Relaxed point defects in TiSnO4 (P-421m)

Each is one defect in a periodic cell, named by the atoms that it adds and removes. Nearby atoms may have rearranged, and its site needn't be the most stable one. Unless it was free, the lattice is the bulk crystal's, which may come from another functional.

Al in place of one Ti atom (AlO64Sn16Ti15, charge +1), loosely relaxed in r2SCAN:
96
Lattice="0 9.3435 -6.1892 9.3435 0 -6.1892 -9.3435 0 -6.1892" pbc="T T T"
O -0.909 7.908 -16.321
Sn -0.008 7.04 -14.696
O -1.44 5.575 -14.63
O -3.221 8.468 -14.638
O 1.44 8.471 -14.644
Ti 2.312 4.729 -13.212
Ti -2.398 4.855 -13.074
O -3.725 6.116 -13.075
O 0.933 6.117 -13.114
O -0.947 7.948 -13.072
O 3.744 7.9 -13.076
O -5.578 7.951 -13.06
Ti 7.015 9.337 -13.109
O -0.516 3.429 -12.898
O 0.809 3.694 -12.189
O -1.428 0.927 -11.683
O -3.197 3.704 -11.741
O 3.155 5.512 -11.689
O -6.073 5.632 -11.696
O -1.412 5.644 -11.653
Ti 0 7.047 -11.66
Ti 4.715 7.023 -11.659
O -7.927 8.38 -11.658
O -3.266 8.429 -11.66
O 1.413 8.402 -11.693
O 6.065 8.389 -11.662
Ti -4.713 7.097 -11.61
Al -0.062 2.102 -11.539
Sn -2.334 0.022 -10.072
Sn 2.338 0.019 -10.075
O -3.791 1.445 -10.107
O 0.925 1.471 -10.149
O -0.895 3.151 -10.148
O 3.727 3.236 -10.114
O -5.535 3.257 -10.143
Sn -2.319 4.609 -10.081
Sn 7.019 4.64 -10.061
Sn -6.994 4.683 -10.123
O -8.455 6.11 -10.123
O -3.78 6.075 -10.121
O 0.88 6.073 -10.13
O 5.53 6.066 -10.105
O -5.555 7.906 -10.089
O -0.866 7.935 -10.116
O 3.76 7.86 -10.133
Sn 2.346 9.318 -10.084
Sn 2.42 4.776 -9.978
Sn -4.72 2.345 -8.481
Sn 0.021 2.345 -8.511
Sn 4.685 2.349 -8.478
O -7.852 3.75 -8.527
O 1.462 3.807 -8.457
O -6.127 5.573 -8.466
Sn -4.622 6.983 -8.482
Sn -0.021 6.983 -8.491
Sn 4.684 7.057 -8.486
O 1.458 8.401 -8.454
O -6.148 0.897 -8.45
O -1.425 0.887 -8.432
O 3.247 0.894 -8.441
O 6.198 3.733 -8.39
O -3.251 3.762 -8.431
O -1.458 5.541 -8.446
O 3.271 5.607 -8.372
O -3.201 8.444 -8.449
Ti -7.088 0 -6.915
Ti -2.335 0.03 -6.917
Ti 2.349 0.015 -6.928
O -3.759 1.412 -6.89
O 0.945 1.411 -6.894
O 5.592 1.368 -6.883
O -5.684 3.265 -6.853
O -0.919 3.262 -6.892
O 3.751 3.274 -6.88
Ti -2.329 4.627 -6.904
Ti 2.333 4.66 -6.885
O -3.759 6.04 -6.866
O 0.919 6.059 -6.886
O -0.937 7.934 -6.888
O -8.475 1.293 -6.845
O -6.072 0.919 -5.492
O 3.282 0.92 -5.493
O -1.413 0.952 -5.489
Ti -4.699 2.314 -5.468
Ti -0.005 2.332 -5.456
Ti 4.696 2.32 -5.464
O -3.267 3.714 -5.478
O 1.406 3.73 -5.5
O -1.413 5.585 -5.48
Ti -0.006 6.986 -5.46
Sn -2.325 0.028 -3.879
O 0.896 1.396 -3.949
O -3.792 1.456 -3.925
O -0.853 3.21 -3.895
Sn 0.102 2.279 -2.285
O -1.457 0.958 -2.224

Al in place of one Ti atom (AlO160Sn40Ti39, charge -1), loosely relaxed in r2SCAN:
240
Lattice="14.0153 4.6718 0 -4.6718 14.0153 0 4.6718 9.3435 12.3784" pbc="T T T"
Ti 4.665 2.331 0.726
O 1.381 3.717 0.692
O 6.076 3.74 0.698
O -1.4 5.608 0.695
O 3.26 5.595 0.701
O 7.939 5.604 0.698
O 12.634 5.627 0.692
Ti -0.004 7.002 0.726
Ti 4.654 6.997 0.726
Ti 9.35 7.011 0.726
O 1.4 8.416 0.699
O 6.068 8.408 0.698
O 10.743 8.408 0.695
O -1.409 10.28 0.698
O 3.267 10.279 0.699
O 7.938 10.267 0.698
Ti 9.371 11.648 0.711
Ti -0.027 11.711 0.712
Ti 4.672 11.679 0.726
O -3.271 13.078 0.694
O 1.405 13.092 0.698
O 6.077 13.079 0.699
O 10.753 13.079 0.698
O 7.943 14.943 0.698
O -1.399 14.951 0.695
O 3.276 14.951 0.698
Ti 4.69 16.361 0.726
Ti 9.348 16.356 0.726
O 6.084 17.764 0.701
Al 0.001 2.337 0.771
O 13.132 7.891 2.22
O 10.226 20.14 2.219
O 3.778 3.227 2.258
Sn 2.314 4.649 2.289
Sn 7.008 4.672 2.297
O 0.892 6.113 2.258
O 5.563 6.114 2.259
O 10.238 6.116 2.259
O -0.893 7.903 2.261
O 3.77 7.905 2.258
O 8.445 7.9 2.261
Sn 7.002 9.34 2.298
Sn 11.703 9.32 2.293
Sn 2.326 9.353 2.299
O 0.887 10.796 2.254
O 5.563 10.785 2.263
O 10.252 10.769 2.256
O -0.908 12.59 2.256
O 3.78 12.574 2.262
O 8.457 12.564 2.253
Sn -2.36 14.039 2.293
Sn 2.341 14.019 2.298
Sn 7.018 14.006 2.299
Sn 11.68 14.015 2.298
O 0.898 15.459 2.26
O 5.574 15.454 2.258
O 10.237 15.456 2.261
O 3.781 17.245 2.259
O 8.451 17.246 2.258
Sn 7.029 18.709 2.29
Sn 9.343 21.023 3.84
O 1.442 3.777 3.938
O 3.224 5.559 3.922
O 7.901 5.565 3.932
Sn 4.663 7.006 3.886
Sn 9.341 7.01 3.888
O 6.107 8.45 3.934
O 10.791 8.445 3.93
O 1.441 8.453 3.934
O 3.229 10.239 3.934
O 7.899 10.233 3.931
O 12.578 10.231 3.93
Sn -0.004 11.688 3.879
Sn 4.672 11.68 3.897
Sn 9.348 11.671 3.879
Sn 14.016 11.68 3.887
O 1.444 13.126 3.932
O 6.115 13.12 3.934
O 10.788 13.118 3.932
O -1.447 14.914 3.929
O 3.236 14.91 3.933
O 7.903 14.906 3.933
O 12.571 14.913 3.932
Sn 0.003 16.35 3.888
Sn 4.681 16.353 3.886
Sn 9.342 16.351 3.887
O 1.443 17.794 3.932
O 6.12 17.8 3.923
O 10.781 17.8 3.931
O 7.901 19.582 3.938
Ti 2.339 4.673 5.455
O 5.602 6.076 5.489
O 3.735 7.938 5.492
O 8.41 7.941 5.493
O 13.088 7.935 5.472
Ti 2.335 9.348 5.463
Ti 7.003 9.345 5.46
Ti 11.685 9.337 5.455
O 5.603 10.748 5.501
O 10.277 10.743 5.488
O 14.95 10.749 5.49
O 0.93 10.752 5.488
O 3.741 12.611 5.501
O 8.414 12.607 5.488
O 13.083 12.61 5.49
Ti 2.341 14.014 5.46
Ti 7.01 14.009 5.463
Ti 11.679 14.015 5.459
O 0.933 15.418 5.493
O 5.609 15.42 5.492
O 10.276 15.42 5.49
O -0.929 17.283 5.491
O 3.742 17.283 5.489
O 8.409 17.281 5.49
O 13.082 17.287 5.488
Ti 2.336 18.687 5.462
Ti 7.005 18.685 5.455
Ti 11.675 18.694 5.454
O 5.601 20.091 5.491
O 10.271 20.096 5.472
O 3.271 5.601 6.888
Ti 4.67 7.007 6.917
O 6.074 8.413 6.89
O 10.752 8.409 6.885
O 3.265 10.274 6.896
O 7.937 10.276 6.889
O 12.615 10.272 6.884
Ti 4.672 11.679 6.94
Ti 9.344 11.676 6.913
Ti 14.016 11.677 6.919
O 1.407 13.083 6.889
O 6.079 13.084 6.896
O 10.747 13.083 6.886
O 15.416 13.085 6.886
O 3.27 14.946 6.89
O 7.943 14.945 6.886
O 12.612 14.948 6.885
Ti -0.003 16.349 6.921
Ti 4.674 16.351 6.917
Ti 9.344 16.353 6.919
Ti 14.015 16.354 6.913
O 1.404 17.754 6.887
O 6.073 17.757 6.889
O 10.744 17.758 6.883
O 3.268 19.62 6.887
O 7.939 19.621 6.882
O 12.607 19.622 6.885
Ti 4.675 21.025 6.921
Ti 9.344 21.023 6.9
O 10.749 22.425 6.882
O 3.777 7.899 8.444
O 10.239 10.784 8.444
O 14.911 10.785 8.444
O 8.453 12.571 8.443
O 13.122 12.572 8.445
O 0.895 15.453 8.446
O 5.567 15.459 8.444
O 10.237 15.459 8.445
O 14.906 15.46 8.443
O 3.778 17.244 8.446
O 8.448 17.245 8.444
O 13.12 17.247 8.444
O 0.894 20.13 8.446
O 10.235 20.129 8.441
O 3.776 21.921 8.446
O 8.452 21.917 8.441
Sn 2.328 9.338 8.501
Sn 7.004 9.346 8.496
Sn 11.685 9.343 8.49
O 5.56 10.79 8.465
O 3.784 12.568 8.465
Sn 2.339 14.012 8.496
Sn 7.016 14.021 8.501
Sn 11.68 14.015 8.49
Sn 2.336 18.687 8.491
Sn 7.009 18.692 8.488
Sn 11.674 18.687 8.489
O 5.562 20.134 8.451
O 13.125 21.912 8.451
Sn 11.678 23.354 8.487
O 6.103 8.458 10.121
O 3.228 10.236 10.122
O 7.894 10.247 10.12
Sn 4.672 11.679 10.124
Sn 9.344 11.68 10.077
Sn 14.028 11.689 10.082
O 6.115 13.122 10.122
O 10.786 13.121 10.119
O 15.462 13.127 10.128
O 3.24 14.901 10.121
O 7.897 14.904 10.128
O 12.573 14.91 10.119
Sn 9.331 16.343 10.082
Sn 4.673 16.35 10.079
Sn 14.015 16.351 10.078
O 1.443 17.791 10.119
O 6.112 17.796 10.117
O 10.777 17.788 10.119
O 15.465 17.784 10.121
O 3.229 19.584 10.119
O 7.9 19.583 10.119
O 12.571 19.576 10.12
Sn -0.002 21.024 10.079
Sn 4.664 21.036 10.087
Sn 9.344 21.023 10.074
Sn 14.024 21.01 10.087
O 6.117 22.469 10.12
O 10.787 22.463 10.119
O 12.575 24.249 10.117
O 7.91 24.258 10.118
O 5.589 10.763 11.719
O 3.755 12.596 11.719
O 8.414 12.606 11.681
O 13.086 12.614 11.683
Ti 6.968 13.974 11.679
Ti 11.679 14.015 11.654
Ti 16.392 14.057 11.68
O 5.601 15.422 11.682
O 10.273 15.417 11.683
O 14.945 15.424 11.681
O 3.74 17.285 11.677
O 8.403 17.283 11.683
O 13.079 17.281 11.676
Ti 16.424 18.615 11.652
Ti 2.336 18.687 11.653
Ti 6.997 18.692 11.654
Ti 11.676 18.68 11.653
O 0.932 20.089 11.676
O 5.602 20.096 11.681
O 10.273 20.09 11.679
O 14.958 20.077 11.683
O 13.085 21.95 11.681
O 3.729 21.969 11.683
O 8.414 21.956 11.679
Ti 2.264 23.431 11.652
Ti 7.012 23.366 11.654
Ti 11.691 23.352 11.654
O 5.608 24.765 11.676
O 10.284 24.763 11.683
O 13.086 26.624 11.682

One interstitial Al atom (AlO64Sn16Ti16, charge +3), loosely relaxed in r2SCAN:
97
Lattice="0 9.3435 -6.1892 9.3435 0 -6.1892 -9.3435 0 -6.1892" pbc="T T T"
Al 0.001 9.341 -17.897
O -0.744 8.095 -16.459
Sn -2.438 9.327 -16.237
O -1.484 5.658 -14.658
Sn -0.024 7.095 -14.686
O -3.203 8.382 -14.621
O 1.48 8.462 -14.643
O -0.909 3.314 -13.148
Ti -2.37 4.743 -13.112
Ti 2.352 4.732 -13.146
O 0.923 6.075 -13.107
O -5.568 7.943 -13.091
O 3.765 7.946 -13.082
O -0.919 7.968 -13.057
Ti -6.802 9.334 -13.148
Ti -2.346 9.34 -13.083
O -3.759 6.057 -13.048
Ti -0.063 2.684 -11.653
O -3.215 3.72 -11.669
O 1.407 3.767 -11.657
O -6.126 5.621 -11.669
O -1.369 5.583 -11.68
O 3.225 5.631 -11.673
O -3.281 8.396 -11.676
O 1.438 8.384 -11.685
O 6.064 8.398 -11.676
O -1.483 0.973 -11.647
Ti -4.678 6.98 -11.601
Ti 0.041 7.003 -11.647
Ti 4.65 6.971 -11.639
O -7.857 8.368 -11.646
O 0.747 1.246 -10.27
O -3.826 1.444 -10.089
O -5.539 3.25 -10.114
O -0.859 3.28 -10.059
O 3.791 3.269 -10.135
Sn -7.027 4.613 -10.066
Sn 7.01 4.636 -10.051
Sn -2.314 4.729 -10.068
Sn 2.337 4.707 -10.052
O -8.482 6.061 -10.059
O -3.802 6.091 -10.115
O 0.877 6.129 -10.091
O 5.555 6.073 -10.134
O -5.515 7.898 -10.088
O -0.891 7.926 -10.13
O 3.801 7.907 -10.099
Sn 2.344 9.333 -10.087
Sn 2.442 0.014 -10.048
O -1.477 0.88 -8.453
Sn 0.027 2.246 -8.496
Sn -4.672 2.374 -8.459
Sn 4.656 2.377 -8.496
O 1.488 3.683 -8.469
O -3.209 3.789 -8.461
O -6.132 5.553 -8.461
Sn -4.668 6.968 -8.46
Sn 4.69 6.964 -8.496
Sn -0.019 7.097 -8.472
O -6.142 0.954 -8.443
O 3.205 0.961 -8.432
O -7.864 3.689 -8.411
O 6.115 3.787 -8.416
O 3.231 5.554 -8.416
O -1.477 5.652 -8.412
O -3.199 8.387 -8.444
O 1.471 8.48 -8.423
Ti 6.804 0.008 -6.959
Ti -2.35 4.611 -6.956
O 0.912 6.027 -6.96
Ti 2.347 0.001 -6.895
O -3.76 1.397 -6.893
O 0.922 1.374 -6.867
O 5.571 1.399 -6.903
O -5.584 3.31 -6.859
O -0.92 3.267 -6.918
O 3.762 3.285 -6.859
Ti 2.373 4.597 -6.923
O -3.756 6.031 -6.859
O -8.569 1.252 -6.721
O -0.771 8.088 -6.721
O -6.062 0.943 -5.487
O 3.284 0.946 -5.487
O -1.435 0.958 -5.496
Ti -0.041 2.339 -5.457
O -3.222 3.711 -5.484
O 1.372 3.759 -5.49
O -1.404 5.575 -5.468
Ti 0.068 6.656 -5.466
Ti -4.648 2.371 -5.45
Ti 4.68 2.36 -5.411
Sn -2.342 0.009 -3.898
O -3.799 1.434 -3.91
O 0.893 1.416 -3.94
O -0.875 3.211 -3.901
Sn 0.021 2.245 -2.282
O -1.467 0.862 -2.234
